Relaxed surfaces of MgTiAu2 (Fm-3m)

Miller indices refer to the conventional cell with roughly a = 6.5 Å. A slab's termination, or an adsorbate's site, needn't be the most stable one. Unless it was free, the lattice is the bulk crystal's, which may come from another functional.

A (110) slab (14 Au, 7 Mg and 7 Ti atoms), relaxed in r2SCAN:
28
Lattice="4.5919 0 0 0 6.494 0 0 0 28.4758" pbc="T T F"
Mg 0 0 7.216
Ti 0 3.247 7.447
Au 2.296 1.736 7.486
Au 2.296 4.758 7.486
Ti 2.296 0 9.577
Au 0 1.578 9.597
Au 0 4.916 9.597
Mg 2.296 3.247 9.745
Mg 0 0 11.932
Ti 0 3.247 11.923
Au 2.296 1.611 11.968
Au 2.296 4.883 11.968
Ti 2.296 0 14.238
Au 0 1.636 14.238
Mg 2.296 3.247 14.238
Au 0 4.858 14.238
Mg 0 0 16.544
Au 2.296 1.611 16.507
Au 2.296 4.883 16.507
Ti 0 3.247 16.553
Mg 2.296 3.247 18.731
Ti 2.296 0 18.899
Au 0 1.578 18.879
Au 0 4.916 18.879
Au 2.296 1.736 20.99
Ti 0 3.247 21.029
Au 2.296 4.758 20.99
Mg 0 0 21.26

A (111) slab (16 Au, 8 Mg and 8 Ti atoms), relaxed in r2SCAN:
32
Lattice="4.5919 0 0 0 7.9535 0 0 0 29.6972" pbc="T T F"
Mg 0 7.946 7.488
Au 2.296 6.667 8.447
Au 0 2.571 8.508
Ti 2.296 1.288 9.157
Ti 0 5.3 9.272
Au 2.296 3.966 9.614
Au 0 7.891 10.33
Mg 0 2.703 11.14
Mg 2.296 6.503 11.12
Au 2.296 1.302 11.937
Au 0 5.288 12.121
Ti 2.296 3.927 12.915
Ti 0 0.018 13.006
Au 2.296 6.581 13.858
Au 0 2.689 13.987
Mg 2.296 1.294 14.784
Mg 0 5.334 14.913
Au 2.296 3.939 15.71
Au 0 0.047 15.839
Ti 2.296 6.609 16.691
Ti 0 2.701 16.782
Au 2.296 1.339 17.576
Au 0 5.326 17.76
Mg 0 0.124 18.577
Mg 2.296 3.924 18.557
Au 2.296 6.69 19.367
Au 0 2.662 20.083
Ti 2.296 1.328 20.425
Ti 0 5.34 20.54
Au 2.296 4.057 21.19
Au 0 7.914 21.251
Mg 2.296 6.635 22.209

A (331) slab (28 Au, 14 Mg and 14 Ti atoms), relaxed in r2SCAN:
56
Lattice="9.1839 0 0 2.296 10.0079 0 0 0 25.1287" pbc="T T F"
Mg 2.291 9.96 7.504
Au 9.226 8.337 7.946
Au 4.541 8.35 7.947
Ti 6.888 6.885 8.248
Ti 2.292 6.961 8.233
Au 4.593 5.409 8.595
Au 9.184 5.407 8.605
Mg 2.3 3.684 8.738
Mg 6.875 3.659 8.689
Au 9.179 2.12 9.225
Au 4.581 2.067 9.352
Ti 6.933 0.525 9.547
Au 6.882 9.198 9.476
Ti 2.245 0.543 9.561
Au 2.299 8.899 10.206
Mg 4.665 7.422 10.448
Mg 9.116 7.415 10.456
Au 6.883 5.714 10.69
Au 2.309 5.813 10.684
Ti 4.571 4.188 11.012
Ti 9.211 4.213 11.039
Au 6.905 2.655 11.338
Au 2.293 2.641 11.445
Mg 4.599 1.022 11.825
Mg 9.181 1.138 11.851
Au 4.569 9.551 12.172
Au 9.211 9.565 12.158
Ti 6.89 7.951 12.457
Ti 2.294 7.851 12.672
Au 9.157 6.237 12.971
Au 4.615 6.251 12.957
Mg 6.89 4.656 13.278
Mg 2.289 4.772 13.304
Au 4.595 3.153 13.683
Au 9.167 3.139 13.791
Ti 2.317 1.606 14.116
Ti 6.861 1.581 14.09
Au 9.189 0.08 14.439
Au 6.875 9.989 14.445
Mg 4.519 8.38 14.681
Mg 9.252 8.386 14.673
Au 6.885 6.903 14.923
Ti 4.643 5.251 15.567
Ti 9.139 5.269 15.581
Au 2.302 6.604 15.653
Au 2.306 3.727 15.776
Au 6.893 3.674 15.904
Mg 4.588 2.11 16.391
Mg 9.197 2.135 16.44
Au 2.295 0.385 16.534
Au 6.888 0.387 16.524
Ti 6.892 8.841 16.896
Ti 2.296 8.917 16.881
Au 4.642 7.452 17.182
Au 9.141 7.464 17.182
Mg 6.893 5.842 17.625

A (211) slab (16 Au, 8 Mg and 8 Ti atoms), relaxed in r2SCAN:
32
Lattice="4.5919 0 0 0 11.2479 0 0 0 23.979" pbc="T T F"
Mg 2.296 3.742 7.448
Au 2.296 0.855 7.499
Au 2.296 6.491 7.668
Ti 2.296 9.304 7.732
Au 0 8.195 8.301
Mg 0 11.119 8.492
Au 0 2.762 8.689
Ti 0 5.496 8.67
Ti 2.296 1.873 9.944
Mg 2.296 7.465 10.125
Au 2.296 10.329 10.17
Au 2.296 4.654 10.277
Au 0 0.813 11.127
Ti 0 9.253 11.15
Mg 0 3.562 11.322
Au 0 6.414 11.273
Mg 2.296 0.187 12.657
Au 2.296 8.583 12.706
Ti 2.296 5.744 12.829
Au 2.296 2.937 12.852
Au 0 10.343 13.702
Au 0 4.668 13.809
Mg 0 7.532 13.854
Ti 0 1.876 14.035
Au 2.296 0.987 15.29
Ti 2.296 9.501 15.309
Mg 2.296 3.878 15.487
Au 2.296 6.802 15.678
Ti 0 5.693 16.247
Au 0 8.506 16.311
Mg 0 0.007 16.531
Au 0 2.894 16.48
